Relaxed structures from a DFT study of an adatom of Pt on free-standing monolayer phosphorene

They can include metastable forms and reference structures, such as a clean host or a free molecule. Learned potentials proposed many of the starting structures, and made any amorphous part.

A slab (P144Pt), relaxed in r2SCAN+rVV10:
145
Lattice="19.7268 0 0 0 27.5215 0 0 0 18" pbc="T T F"
P 18.019 25.574 7.281
P 1.652 16.453 7.45
P 18.081 16.453 7.448
P 9.861 8.747 7.54
P 0.001 8.752 7.549
P 3.29 8.752 7.549
P 6.582 8.757 7.538
P 13.136 8.767 7.526
P 16.437 8.754 7.539
P 1.647 11.869 7.483
P 4.935 11.871 7.484
P 8.223 11.872 7.482
P 11.506 11.873 7.481
P 14.794 11.871 7.479
P 18.084 11.869 7.481
P 0.002 13.338 7.468
P 3.29 13.34 7.469
P 6.579 13.342 7.469
P 9.864 13.345 7.468
P 13.151 13.342 7.467
P 16.44 13.34 7.467
P 4.946 16.453 7.458
P 8.23 16.461 7.462
P 11.508 16.463 7.462
P 14.791 16.458 7.458
P 0.003 17.919 7.456
P 3.3 17.92 7.462
P 6.586 17.929 7.468
P 9.869 17.937 7.471
P 13.151 17.933 7.472
P 16.437 17.924 7.462
P 1.693 20.987 7.452
P 4.961 21.04 7.503
P 18.065 21.025 7.474
P 8.228 21.077 7.525
P 11.509 21.084 7.53
P 14.777 21.052 7.509
P 0.036 22.446 7.452
P 3.306 22.497 7.539
P 1.646 7.283 7.6
P 4.939 7.286 7.575
P 8.217 7.279 7.578
P 11.506 7.28 7.57
P 14.78 7.296 7.56
P 18.081 7.283 7.589
P 6.578 22.54 7.557
P 13.156 22.55 7.556
P 16.427 22.509 7.554
P 9.865 22.551 7.566
P 11.496 25.663 7.634
P 14.818 25.732 7.646
P 4.917 2.685 7.746
P 8.214 2.681 7.721
P 11.512 2.686 7.715
P 14.811 2.683 7.713
P 6.567 4.144 7.694
P 9.861 4.147 7.68
P 13.161 4.147 7.684
P 0.013 4.234 7.694
P 3.291 4.175 7.694
P 16.421 4.193 7.668
P 1.648 25.619 7.674
P 4.869 25.709 7.722
P 8.193 25.668 7.665
P 6.546 27.139 7.73
P 9.846 27.132 7.686
P 13.135 27.148 7.671
P 16.492 27.157 7.661
P 1.616 2.725 7.757
P 18.109 2.758 7.783
P 3.214 27.168 7.812
P 19.637 26.943 7.957
P 18.121 24.648 9.342
P 1.647 15.64 9.543
P 4.938 15.638 9.549
P 14.796 15.638 9.547
P 18.084 15.639 9.541
P 1.653 20.183 9.543
P 0.015 23.196 9.548
P -0.001 9.619 9.619
P 3.293 9.619 9.62
P 6.579 9.618 9.612
P 9.864 9.615 9.612
P 13.146 9.617 9.604
P 16.435 9.616 9.612
P 1.646 11.085 9.588
P 4.936 11.087 9.587
P 8.223 11.084 9.585
P 11.504 11.086 9.583
P 14.792 11.084 9.58
P 18.08 11.085 9.585
P 0.002 14.172 9.552
P 3.292 14.172 9.554
P 6.582 14.171 9.556
P 9.867 14.171 9.555
P 13.152 14.171 9.554
P 16.44 14.171 9.552
P 8.225 15.641 9.552
P 11.51 15.64 9.551
P 0.004 18.72 9.55
P 3.301 18.719 9.56
P 6.588 18.724 9.567
P 9.869 18.74 9.57
P 13.149 18.729 9.572
P 16.441 18.728 9.557
P 4.944 20.189 9.581
P 8.223 20.203 9.595
P 11.513 20.207 9.599
P 14.794 20.194 9.582
P 18.089 20.191 9.555
P 6.575 5.05 9.748
P 9.864 5.043 9.736
P 13.156 5.051 9.738
P 16.409 5.082 9.735
P 1.658 6.548 9.723
P 4.943 6.533 9.687
P 8.222 6.513 9.69
P 11.506 6.511 9.682
P 14.775 6.548 9.672
P 18.062 6.542 9.708
P 3.296 23.224 9.664
P 6.571 23.301 9.672
P 9.865 23.319 9.676
P 13.161 23.337 9.664
P 16.408 23.289 9.669
P 1.629 24.698 9.7
P 4.9 24.738 9.748
P 8.208 24.779 9.724
P 11.506 24.795 9.704
P 14.803 24.812 9.694
P 6.574 0.404 9.826
P 9.869 0.4 9.792
P 13.161 0.386 9.772
P 16.648 0.446 9.81
P 14.832 1.817 9.791
P 8.226 1.874 9.817
P 11.52 1.87 9.807
P -0.001 5.088 9.763
P 3.299 5.074 9.758
P 3.218 0.483 9.914
P 4.935 1.881 9.85
P 1.769 2.159 9.924
P 17.928 2.275 9.953
Pt 18.956 26.663 10.138
P 19.702 1.182 10.719

A slab (P144Pt), relaxed in HSE06:
145
Lattice="19.7035 0 0 0 27.4992 0 0 0 18" pbc="T T F"
P 18.061 2.812 7.346
P 0.04 4.24 7.443
P 16.38 4.24 7.443
P 18.062 25.607 7.388
P 1.638 2.716 7.485
P 4.927 2.704 7.501
P 8.21 2.703 7.501
P 11.493 2.704 7.501
P 14.782 2.717 7.485
P 3.29 4.178 7.496
P 6.569 4.172 7.506
P 9.851 4.172 7.506
P 13.13 4.178 7.496
P 1.649 7.31 7.507
P 4.928 7.3 7.518
P 8.21 7.297 7.523
P 11.492 7.3 7.518
P 14.771 7.31 7.507
P 18.062 7.313 7.498
P 0.005 8.778 7.518
P 3.292 8.776 7.527
P 6.57 8.767 7.532
P 9.85 8.767 7.532
P 13.128 8.776 7.526
P 16.415 8.778 7.518
P 1.643 11.872 7.539
P 4.927 11.872 7.541
P 8.21 11.871 7.54
P 11.493 11.872 7.541
P 14.777 11.872 7.538
P 18.062 11.873 7.538
P 0.001 13.34 7.54
P 3.285 13.34 7.541
P 6.569 13.34 7.54
P 9.851 13.34 7.54
P 13.135 13.34 7.54
P 16.419 13.34 7.54
P 1.643 16.439 7.527
P 4.928 16.438 7.527
P 8.21 16.44 7.527
P 11.492 16.438 7.527
P 14.777 16.439 7.527
P 18.062 16.438 7.526
P 0 17.907 7.515
P 3.286 17.907 7.515
P 6.568 17.908 7.515
P 9.852 17.908 7.514
P 13.134 17.907 7.515
P 16.42 17.907 7.515
P 1.65 21.006 7.478
P 4.93 21.02 7.486
P 8.21 21.023 7.487
P 11.49 21.02 7.486
P 14.77 21.006 7.478
P 18.062 21.02 7.489
P 0.01 22.481 7.483
P 3.284 22.485 7.472
P 6.568 22.493 7.479
P 9.852 22.493 7.479
P 13.136 22.485 7.472
P 16.411 22.481 7.482
P 1.635 25.621 7.501
P 4.924 25.617 7.481
P 8.21 25.62 7.481
P 11.496 25.616 7.481
P 14.785 25.622 7.501
P 3.279 27.085 7.486
P 6.565 27.087 7.487
P 9.855 27.087 7.486
P 13.141 27.086 7.485
P 16.424 27.087 7.485
P 19.7 27.087 7.483
P 18.062 2.034 9.429
P 0 5.004 9.543
P 16.42 5.004 9.543
P 3.284 23.314 9.548
P 13.136 23.314 9.548
P 18.062 24.745 9.469
P 3.271 0.408 9.561
P 6.564 0.403 9.567
P 9.856 0.403 9.567
P 13.149 0.409 9.56
P 16.534 0.468 9.553
P 19.59 0.469 9.552
P 1.632 1.879 9.567
P 4.92 1.873 9.574
P 8.21 1.87 9.573
P 11.501 1.873 9.574
P 14.789 1.879 9.566
P 3.281 4.995 9.575
P 6.567 4.991 9.585
P 9.853 4.991 9.585
P 13.138 4.995 9.575
P 1.643 6.47 9.576
P 4.926 6.461 9.589
P 8.21 6.459 9.594
P 11.494 6.461 9.588
P 14.776 6.47 9.576
P 18.062 6.472 9.565
P 0 9.577 9.605
P 3.286 9.579 9.61
P 6.568 9.579 9.613
P 9.852 9.579 9.613
P 13.134 9.579 9.61
P 16.419 9.577 9.604
P 1.642 11.047 9.614
P 4.927 11.05 9.618
P 8.21 11.048 9.617
P 11.492 11.05 9.617
P 14.778 11.047 9.614
P 18.062 11.046 9.613
P 0.001 14.163 9.617
P 3.285 14.164 9.617
P 6.569 14.163 9.617
P 9.851 14.163 9.617
P 13.135 14.163 9.616
P 16.419 14.163 9.617
P 1.642 15.633 9.61
P 4.927 15.633 9.61
P 8.21 15.634 9.611
P 11.493 15.633 9.61
P 14.777 15.633 9.61
P 18.062 15.632 9.609
P 0.001 18.745 9.585
P 3.288 18.744 9.585
P 6.569 18.748 9.584
P 9.851 18.748 9.584
P 13.133 18.744 9.585
P 16.419 18.745 9.584
P 1.645 20.212 9.565
P 4.927 20.216 9.571
P 8.21 20.217 9.571
P 11.493 20.216 9.571
P 14.775 20.212 9.565
P 18.062 20.213 9.57
P 0.016 23.3 9.559
P 6.569 23.321 9.553
P 9.852 23.321 9.553
P 16.404 23.301 9.559
P 1.646 24.785 9.573
P 4.923 24.785 9.554
P 8.21 24.79 9.555
P 11.497 24.785 9.554
P 14.774 24.786 9.572
Pt 18.065 26.603 10.654

A slab (P144Pt), relaxed in HSE06:
145
Lattice="19.7035 0 0 0 27.4992 0 0 0 18" pbc="T T F"
P 1.643 11.847 7.305
P 4.928 11.85 7.305
P 18.061 11.848 7.303
P 8.211 11.851 7.303
P 11.491 11.852 7.302
P 14.775 11.85 7.301
P 0 13.318 7.276
P 3.285 13.319 7.276
P 6.57 13.322 7.277
P 9.851 13.325 7.276
P 13.134 13.322 7.276
P 16.419 13.32 7.275
P 1.649 16.455 7.267
P 4.939 16.456 7.273
P 8.221 16.464 7.279
P 11.495 16.467 7.281
P 14.773 16.462 7.277
P 18.058 16.456 7.268
P 0.002 17.922 7.297
P 3.295 17.924 7.301
P 6.578 17.932 7.307
P 9.857 17.941 7.313
P 13.136 17.938 7.315
P 16.417 17.929 7.305
P 17.998 25.579 7.328
P -0.001 8.717 7.433
P 3.283 8.717 7.434
P 6.569 8.721 7.425
P 9.845 8.714 7.426
P 13.119 8.731 7.412
P 16.415 8.721 7.423
P 1.689 20.997 7.366
P 4.957 21.048 7.415
P 18.041 21.037 7.399
P 8.221 21.087 7.442
P 14.762 21.069 7.435
P 0.034 22.455 7.407
P 1.641 7.25 7.524
P 8.204 7.246 7.502
P 11.488 7.249 7.494
P 4.928 7.252 7.499
P 14.761 7.263 7.483
P 18.057 7.252 7.512
P 11.498 21.095 7.451
P 3.303 22.501 7.487
P 6.572 22.546 7.509
P 16.411 22.522 7.526
P 9.855 22.56 7.525
P 13.141 22.56 7.519
P 8.199 2.667 7.742
P 11.493 2.674 7.734
P 14.787 2.678 7.726
P 6.554 4.127 7.693
P 9.843 4.131 7.677
P 13.136 4.136 7.677
P 0.01 4.215 7.694
P 3.28 4.154 7.696
P 16.401 4.179 7.665
P 1.641 25.61 7.703
P 4.86 25.696 7.744
P 8.181 25.657 7.686
P 11.481 25.653 7.661
P 14.8 25.719 7.675
P 9.833 27.118 7.721
P 13.119 27.133 7.709
P 16.467 27.15 7.704
P 1.609 2.707 7.784
P 4.906 2.67 7.769
P 18.082 2.745 7.796
P 6.535 27.124 7.765
P 3.207 27.153 7.848
P 19.615 26.931 8.018
P 0.001 14.158 9.345
P 3.287 14.158 9.346
P 6.573 14.157 9.348
P 9.854 14.157 9.348
P 13.136 14.156 9.347
P 16.42 14.157 9.345
P 1.644 15.623 9.339
P 4.931 15.622 9.345
P 8.214 15.624 9.349
P 11.495 15.623 9.349
P 14.778 15.622 9.346
P 18.062 15.622 9.339
P 1.641 11.096 9.408
P 4.928 11.098 9.408
P 8.21 11.096 9.406
P 11.489 11.097 9.404
P 14.772 11.095 9.402
P 18.056 11.095 9.406
P 0.006 18.678 9.396
P 3.297 18.679 9.402
P 6.58 18.684 9.41
P 9.857 18.699 9.416
P 13.134 18.69 9.42
P 16.421 18.687 9.406
P 1.651 20.141 9.424
P 18.069 20.146 9.443
P 18.105 24.613 9.354
P 3.286 9.633 9.47
P 6.568 9.631 9.464
P 9.85 9.629 9.463
P 13.129 9.631 9.455
P 16.413 9.63 9.462
P 19.7 9.633 9.469
P 4.938 20.147 9.457
P 8.213 20.16 9.475
P 11.499 20.164 9.482
P 14.778 20.152 9.469
P 0.019 23.152 9.511
P 8.208 6.536 9.622
P 11.488 6.536 9.613
P 4.932 6.553 9.619
P 14.755 6.57 9.602
P 18.038 6.566 9.637
P 3.297 23.171 9.618
P 16.391 23.249 9.649
P 6.564 23.255 9.631
P 9.852 23.276 9.641
P 13.144 23.295 9.633
P 3.289 5.095 9.727
P 6.563 5.074 9.716
P 9.848 5.068 9.703
P 13.135 5.078 9.702
P 16.389 5.104 9.701
P 19.698 5.113 9.73
P 1.652 6.57 9.653
P 1.635 24.642 9.696
P 4.894 24.687 9.74
P 8.197 24.734 9.718
P 11.491 24.753 9.703
P 14.784 24.769 9.698
P 9.853 0.406 9.815
P 13.138 0.397 9.798
P 16.586 0.473 9.831
P 14.799 1.841 9.805
P 8.212 1.881 9.834
P 11.499 1.879 9.822
P 6.563 0.41 9.851
P 3.214 0.488 9.938
P 4.925 1.889 9.868
P 1.762 2.161 9.946
P 17.901 2.27 9.959
Pt 18.967 26.608 10.191
P 19.667 1.171 10.733

A slab (P144Pt, charge -1, net moment 1 μB), relaxed in r2SCAN+rVV10:
145
Lattice="19.7268 0 0 0 27.5215 0 0 0 18" pbc="T T F"
P 18.024 25.6 7.203
P 14.794 11.864 7.448
P 0 13.331 7.43
P 3.286 13.332 7.432
P 6.575 13.335 7.433
P 9.862 13.339 7.432
P 13.15 13.335 7.429
P 16.44 13.332 7.428
P 4.94 16.45 7.403
P 1.65 16.452 7.395
P 8.227 16.453 7.406
P 11.506 16.453 7.404
P 14.791 16.455 7.399
P 18.081 16.453 7.392
P 0.003 17.92 7.39
P 3.297 17.92 7.398
P 6.583 17.922 7.404
P 9.867 17.928 7.405
P 13.148 17.927 7.405
P 16.436 17.925 7.396
P 1.684 21.005 7.385
P 4.955 21.037 7.428
P 14.776 21.041 7.426
P 18.066 21.037 7.4
P 8.226 21.069 7.448
P 0.028 22.467 7.382
P 14.781 7.293 7.544
P -0.002 8.741 7.543
P 3.283 8.747 7.537
P 16.439 8.748 7.527
P 6.576 8.76 7.524
P 9.858 8.752 7.524
P 13.138 8.766 7.511
P 1.643 11.86 7.455
P 4.931 11.864 7.456
P 8.219 11.867 7.455
P 11.504 11.867 7.452
P 18.083 11.861 7.452
P 11.511 21.076 7.451
P 3.307 22.504 7.459
P 6.577 22.532 7.473
P 9.865 22.542 7.483
P 13.158 22.542 7.473
P 16.421 22.512 7.48
P 1.658 25.624 7.53
P 9.86 4.162 7.647
P 13.159 4.173 7.644
P 1.643 7.274 7.591
P 4.935 7.287 7.558
P 8.214 7.285 7.56
P 11.503 7.285 7.552
P 18.079 7.273 7.583
P 4.877 25.716 7.625
P 8.201 25.672 7.583
P 11.505 25.666 7.562
P 14.83 25.73 7.583
P 9.856 27.134 7.614
P 13.147 27.143 7.614
P 16.498 27.163 7.618
P 1.611 2.721 7.741
P 4.912 2.695 7.703
P 8.213 2.696 7.673
P 11.514 2.705 7.665
P 14.803 2.697 7.676
P 0.007 4.225 7.684
P 3.281 4.18 7.673
P 6.562 4.154 7.663
P 16.433 4.183 7.662
P 6.555 27.141 7.656
P 3.218 27.172 7.708
P 18.115 2.741 7.798
P 19.665 26.951 7.843
P 18.131 24.733 9.274
P 0 14.181 9.509
P 3.287 14.18 9.513
P 6.577 14.178 9.514
P 9.864 14.177 9.514
P 13.153 14.178 9.509
P 16.44 14.18 9.508
P 1.644 15.648 9.493
P 4.933 15.646 9.499
P 8.222 15.646 9.501
P 11.508 15.645 9.499
P 14.796 15.647 9.493
P 18.083 15.649 9.488
P 0.003 18.736 9.48
P 3.296 18.731 9.492
P 6.583 18.729 9.499
P 9.869 18.74 9.499
P 13.151 18.733 9.5
P 16.443 18.741 9.486
P 1.651 20.199 9.477
P 4.942 20.198 9.51
P 8.222 20.203 9.52
P 11.513 20.207 9.522
P 14.794 20.204 9.504
P 18.089 20.208 9.482
P 0.011 23.254 9.463
P 3.289 9.622 9.606
P 6.575 9.623 9.596
P 9.861 9.622 9.594
P 13.146 9.622 9.586
P 16.434 9.62 9.597
P 19.724 9.622 9.609
P 1.643 11.088 9.566
P 4.931 11.092 9.565
P 8.219 11.091 9.562
P 11.504 11.091 9.558
P 14.791 11.088 9.555
P 18.078 11.088 9.562
P 3.287 23.244 9.577
P 6.568 23.306 9.583
P 9.866 23.313 9.589
P 13.169 23.329 9.58
P 16.434 23.295 9.585
P 1.629 24.745 9.578
P 8.212 24.773 9.636
P 11.512 24.782 9.622
P 14.816 24.797 9.625
P 9.874 0.399 9.719
P 13.171 0.389 9.711
P 14.841 1.807 9.734
P 11.527 1.863 9.746
P 6.572 5.048 9.722
P 9.862 5.044 9.709
P 13.152 5.05 9.708
P 3.299 5.06 9.746
P 16.407 5.064 9.731
P 1.659 6.537 9.715
P 4.937 6.528 9.668
P 8.218 6.511 9.669
P 11.505 6.513 9.662
P 14.777 6.54 9.654
P 18.059 6.529 9.703
P 4.9 24.745 9.651
P 6.575 0.395 9.755
P 16.688 0.407 9.793
P 3.208 0.461 9.827
P 4.926 1.856 9.791
P 8.224 1.865 9.758
P -0.001 5.076 9.756
P 1.771 2.152 9.909
P 17.931 2.259 9.971
Pt 19.031 26.695 10.095
P 19.709 1.228 10.797

A slab (P144Pt, charge -1, net moment 1 μB), relaxed in r2SCAN+rVV10:
145
Lattice="19.7268 0 0 0 27.5215 0 0 0 18" pbc="T T F"
P 3.295 4.194 7.448
P 16.432 4.193 7.448
P 1.643 7.296 7.442
P 4.933 7.297 7.443
P 8.219 7.295 7.445
P 11.508 7.295 7.445
P 14.794 7.297 7.444
P 18.084 7.296 7.442
P 0 8.766 7.436
P 3.287 8.764 7.437
P 6.577 8.766 7.439
P 9.864 8.764 7.441
P 13.15 8.766 7.439
P 16.44 8.764 7.437
P 1.644 11.88 7.429
P 4.932 11.88 7.431
P 8.221 11.88 7.435
P 11.506 11.88 7.435
P 14.795 11.88 7.431
P 18.083 11.88 7.429
P 0 13.349 7.427
P 3.288 13.348 7.429
P 6.577 13.349 7.433
P 9.864 13.35 7.435
P 13.15 13.349 7.433
P 16.439 13.348 7.429
P 1.648 16.462 7.428
P 4.939 16.463 7.437
P 8.222 16.47 7.444
P 11.505 16.47 7.444
P 14.788 16.463 7.437
P 18.08 16.462 7.428
P 0 17.929 7.425
P 3.294 17.929 7.435
P 6.578 17.938 7.447
P 13.149 17.938 7.447
P 16.433 17.929 7.435
P 1.681 21.01 7.418
P 18.046 21.009 7.417
P 0 22.441 7.352
P 0 27.132 7.377
P 1.652 2.719 7.473
P 4.929 2.715 7.464
P 8.22 2.708 7.473
P 11.507 2.708 7.473
P 14.798 2.715 7.465
P 18.075 2.719 7.473
P 0 4.179 7.463
P 6.578 4.178 7.461
P 9.864 4.177 7.463
P 13.15 4.178 7.462
P 9.863 17.941 7.453
P 4.937 21.066 7.468
P 8.22 21.07 7.481
P 11.506 21.07 7.481
P 14.79 21.066 7.468
P 3.284 22.528 7.476
P 6.577 22.537 7.49
P 9.863 22.538 7.492
P 13.15 22.536 7.49
P 16.444 22.528 7.475
P 1.636 25.646 7.474
P 4.925 25.649 7.494
P 8.218 25.646 7.497
P 11.51 25.646 7.497
P 14.802 25.649 7.494
P 18.091 25.646 7.476
P 3.277 27.111 7.501
P 6.573 27.114 7.49
P 9.864 27.113 7.493
P 13.154 27.114 7.49
P 16.45 27.111 7.501
P 0.001 0.482 9.487
P 3.29 5.016 9.544
P 16.438 5.016 9.544
P 1.645 6.484 9.544
P 4.933 6.485 9.544
P 8.219 6.481 9.544
P 11.508 6.481 9.544
P 14.794 6.485 9.544
P 18.082 6.484 9.544
P 0 9.593 9.531
P 3.287 9.592 9.531
P 6.575 9.593 9.532
P 9.864 9.592 9.533
P 13.152 9.593 9.533
P 16.44 9.592 9.531
P 1.644 11.061 9.528
P 4.931 11.061 9.528
P 8.22 11.06 9.531
P 11.507 11.06 9.531
P 14.797 11.061 9.528
P 18.083 11.061 9.528
P 0 14.171 9.524
P 3.287 14.171 9.525
P 6.576 14.168 9.53
P 9.864 14.17 9.531
P 13.151 14.168 9.53
P 16.44 14.171 9.525
P 1.644 15.64 9.525
P 4.933 15.637 9.531
P 8.219 15.637 9.535
P 11.508 15.637 9.535
P 14.794 15.637 9.531
P 18.084 15.64 9.525
P 0 18.744 9.522
P 3.289 18.744 9.534
P 16.438 18.744 9.534
P 6.574 18.751 9.546
P 13.153 18.752 9.546
P 1.644 20.211 9.523
P 18.082 20.211 9.522
P 0 23.2 9.462
P 3.287 0.425 9.594
P 6.57 0.431 9.578
P 9.863 0.427 9.581
P 13.157 0.431 9.578
P 16.44 0.424 9.594
P 1.664 1.921 9.579
P 4.926 1.899 9.566
P 8.218 1.896 9.572
P 11.509 1.896 9.572
P 14.801 1.899 9.567
P 18.063 1.92 9.579
P 0 5.017 9.554
P 6.574 5.014 9.552
P 9.864 5.013 9.552
P 13.153 5.013 9.552
P 9.863 18.754 9.552
P 4.929 20.218 9.553
P 8.218 20.221 9.565
P 11.509 20.221 9.565
P 14.798 20.218 9.553
P 3.278 23.349 9.582
P 16.45 23.349 9.581
P 6.567 23.355 9.589
P 9.864 23.355 9.589
P 13.16 23.354 9.589
P 1.531 24.767 9.573
P 4.918 24.821 9.586
P 8.215 24.822 9.592
P 11.512 24.822 9.592
P 14.81 24.82 9.585
P 18.197 24.768 9.575
Pt 0.004 26.14 10.648

A slab (P144Pt, charge -1, net moment 1 μB), relaxed in HSE06:
145
Lattice="19.7035 0 0 0 27.4992 0 0 0 18" pbc="T T F"
P 18.003 25.58 7.218
P 1.641 11.856 7.408
P 4.925 11.861 7.406
P 8.21 11.863 7.403
P 11.491 11.863 7.402
P 14.777 11.86 7.403
P 18.061 11.857 7.407
P -0.001 13.326 7.391
P 3.281 13.328 7.39
P 6.567 13.331 7.388
P 9.851 13.334 7.388
P 13.135 13.331 7.388
P 16.42 13.328 7.39
P 1.647 16.443 7.37
P 4.935 16.441 7.375
P 8.219 16.443 7.378
P 11.496 16.444 7.379
P 14.776 16.446 7.378
P 18.06 16.444 7.371
P 0.002 17.911 7.373
P 3.293 17.91 7.376
P 6.577 17.911 7.38
P 9.858 17.916 7.384
P 13.136 17.917 7.388
P 16.418 17.916 7.381
P 1.68 20.984 7.369
P 4.954 21.012 7.404
P 8.222 21.046 7.429
P 14.763 21.025 7.422
P 18.042 21.018 7.395
P 11.503 21.056 7.439
P 0.025 22.445 7.368
P 3.306 22.477 7.436
P 6.574 22.506 7.448
P 1.639 7.266 7.538
P 4.927 7.28 7.5
P 8.203 7.28 7.499
P 11.488 7.281 7.493
P 14.763 7.286 7.489
P 18.056 7.265 7.53
P 3.276 8.74 7.48
P 9.845 8.747 7.464
P 16.419 8.741 7.473
P 19.699 8.732 7.488
P 6.566 8.753 7.464
P 13.122 8.759 7.455
P 9.858 22.519 7.466
P 13.146 22.523 7.464
P 16.405 22.497 7.481
P 1.656 25.591 7.504
P 11.494 25.639 7.544
P 8.199 2.691 7.626
P 11.498 2.7 7.618
P 14.783 2.694 7.63
P 6.55 4.149 7.612
P 0.003 4.218 7.645
P 3.272 4.171 7.63
P 9.845 4.155 7.595
P 13.141 4.167 7.593
P 16.413 4.178 7.616
P 8.193 25.643 7.557
P 4.871 25.684 7.599
P 14.818 25.703 7.573
P 6.547 27.11 7.622
P 9.846 27.105 7.584
P 13.134 27.115 7.592
P 16.479 27.143 7.603
P 1.605 2.714 7.713
P 4.902 2.69 7.658
P 3.213 27.138 7.674
P 18.091 2.734 7.76
P 19.647 26.916 7.856
P 18.118 24.723 9.275
P 1.65 20.181 9.45
P 0.012 23.233 9.437
P 3.285 9.611 9.536
P 6.567 9.612 9.525
P 9.849 9.611 9.523
P 13.129 9.611 9.519
P 16.413 9.608 9.531
P 19.7 9.61 9.541
P 1.64 11.076 9.501
P 4.925 11.079 9.497
P 8.208 11.079 9.494
P 11.489 11.079 9.493
P 14.773 11.076 9.493
P 18.056 11.075 9.5
P 0.001 14.164 9.461
P 3.285 14.163 9.461
P 6.57 14.161 9.461
P 9.853 14.159 9.463
P 13.137 14.16 9.462
P 16.421 14.162 9.461
P 1.643 15.631 9.451
P 4.929 15.628 9.454
P 8.213 15.628 9.457
P 11.495 15.627 9.457
P 14.778 15.628 9.456
P 18.062 15.631 9.451
P 0.006 18.716 9.453
P 3.294 18.714 9.459
P 6.578 18.709 9.465
P 9.859 18.719 9.468
P 13.137 18.713 9.475
P 16.425 18.721 9.463
P 4.939 20.179 9.475
P 8.215 20.182 9.489
P 11.5 20.186 9.497
P 14.777 20.183 9.486
P 18.07 20.188 9.464
P 3.289 23.212 9.541
P 6.563 23.28 9.545
P 1.636 24.715 9.538
P 9.848 5.044 9.641
P 13.132 5.05 9.643
P 1.655 6.534 9.65
P 4.93 6.526 9.599
P 8.207 6.511 9.597
P 11.488 6.512 9.592
P 14.757 6.537 9.587
P 18.034 6.527 9.638
P 9.856 23.293 9.56
P 13.154 23.309 9.558
P 16.42 23.281 9.575
P 4.897 24.716 9.614
P 8.202 24.751 9.6
P 11.498 24.763 9.595
P 14.799 24.776 9.607
P 6.565 0.398 9.704
P 9.858 0.405 9.672
P 13.147 0.398 9.671
P 14.81 1.826 9.686
P 4.916 1.856 9.735
P 8.21 1.869 9.701
P 11.505 1.871 9.692
P 6.562 5.048 9.655
P 3.294 5.058 9.684
P 16.385 5.061 9.671
P 19.699 5.075 9.698
P 16.624 0.436 9.751
P 3.201 0.464 9.776
P 1.77 2.158 9.869
P 17.9 2.258 9.922
Pt 19.05 26.67 10.105
P 19.674 1.257 10.782

A slab (P144Pt, charge -2), relaxed in r2SCAN+rVV10:
145
Lattice="19.7268 0 0 0 27.5215 0 0 0 18" pbc="T T F"
P 8.225 16.429 7.249
P 11.502 16.43 7.249
P 6.585 17.912 7.245
P 9.863 17.905 7.238
P 13.142 17.912 7.246
P 1.641 11.86 7.325
P 4.929 11.862 7.32
P 8.22 11.861 7.318
P 11.507 11.861 7.318
P 14.798 11.862 7.32
P 18.086 11.86 7.325
P 0 13.333 7.294
P 3.284 13.331 7.291
P 6.574 13.331 7.288
P 9.863 13.331 7.29
P 13.152 13.331 7.288
P 16.442 13.331 7.292
P 1.644 16.466 7.256
P 4.932 16.452 7.252
P 14.794 16.452 7.252
P 18.083 16.466 7.257
P 0 17.938 7.255
P 3.294 17.931 7.252
P 16.433 17.931 7.253
P 4.962 20.999 7.254
P 14.765 20.999 7.255
P 1.665 21.054 7.277
P 8.219 21.055 7.285
P 11.508 21.055 7.285
P 18.062 21.054 7.277
P 0 22.513 7.309
P 6.568 22.513 7.309
P 9.863 22.522 7.319
P 13.158 22.513 7.31
P 1.7 25.612 7.308
P 18.027 25.612 7.308
P 4.939 7.291 7.438
P 8.219 7.288 7.439
P 11.508 7.288 7.44
P 14.788 7.291 7.438
P 0 8.738 7.431
P 3.284 8.748 7.415
P 16.443 8.748 7.416
P 6.581 8.764 7.397
P 9.863 8.754 7.403
P 13.146 8.764 7.398
P 3.33 22.506 7.356
P 16.397 22.506 7.356
P 8.212 25.677 7.437
P 11.514 25.677 7.437
P 6.566 4.171 7.547
P 9.863 4.167 7.54
P 13.161 4.171 7.548
P 1.645 7.272 7.483
P 18.081 7.272 7.483
P 4.884 25.709 7.495
P 14.842 25.709 7.496
P 6.56 27.136 7.526
P 9.863 27.142 7.493
P 13.167 27.137 7.527
P 4.917 2.709 7.581
P 8.213 2.706 7.557
P 11.514 2.706 7.557
P 14.81 2.709 7.582
P 0 4.236 7.597
P 3.284 4.191 7.575
P 16.443 4.191 7.575
P 3.234 27.17 7.553
P 16.493 27.17 7.553
P 1.607 2.741 7.694
P 18.12 2.741 7.695
P 0 26.975 7.668
P 8.223 15.64 9.348
P 11.504 15.64 9.348
P 4.933 15.652 9.349
P 14.794 15.652 9.349
P 3.289 18.749 9.341
P 6.578 18.72 9.337
P 9.863 18.723 9.329
P 13.149 18.72 9.337
P 16.437 18.749 9.341
P 0 18.754 9.345
P 4.946 20.204 9.344
P 14.78 20.204 9.345
P 1.646 11.096 9.438
P 4.933 11.099 9.431
P 8.22 11.098 9.428
P 11.507 11.098 9.428
P 14.794 11.099 9.432
P 18.081 11.096 9.438
P 0 14.191 9.37
P 3.286 14.188 9.367
P 6.573 14.179 9.365
P 9.863 14.167 9.371
P 13.154 14.179 9.365
P 16.441 14.188 9.368
P 1.644 15.658 9.352
P 18.083 15.658 9.352
P 1.646 20.224 9.355
P 8.22 20.187 9.355
P 11.507 20.187 9.355
P 18.081 20.224 9.355
P 3.284 23.24 9.446
P 16.442 23.241 9.447
P 0 23.303 9.385
P 6.555 23.299 9.419
P 9.863 23.293 9.421
P 13.171 23.299 9.42
P 1.539 24.875 9.408
P 18.187 24.874 9.408
P 0 9.63 9.492
P 3.292 9.629 9.481
P 6.576 9.63 9.468
P 9.863 9.63 9.47
P 13.15 9.63 9.468
P 16.435 9.63 9.481
P 4.893 24.73 9.517
P 8.21 24.748 9.473
P 11.516 24.748 9.473
P 14.833 24.73 9.517
P 6.567 0.392 9.623
P 9.863 0.398 9.599
P 13.16 0.392 9.623
P 8.213 1.863 9.636
P 11.514 1.863 9.637
P 3.311 5.069 9.645
P 6.573 5.06 9.607
P 9.863 5.053 9.6
P 13.153 5.06 9.608
P 16.416 5.069 9.645
P 1.667 6.546 9.609
P 4.943 6.544 9.551
P 8.221 6.521 9.551
P 11.506 6.522 9.552
P 14.784 6.544 9.552
P 18.059 6.546 9.609
P 3.171 0.476 9.692
P 16.555 0.476 9.692
P 4.92 1.848 9.656
P 14.806 1.849 9.656
P 0 5.092 9.667
P 1.79 2.232 9.866
P 17.937 2.233 9.867
Pt -0.001 26.68 9.951
P 0 1.324 10.762
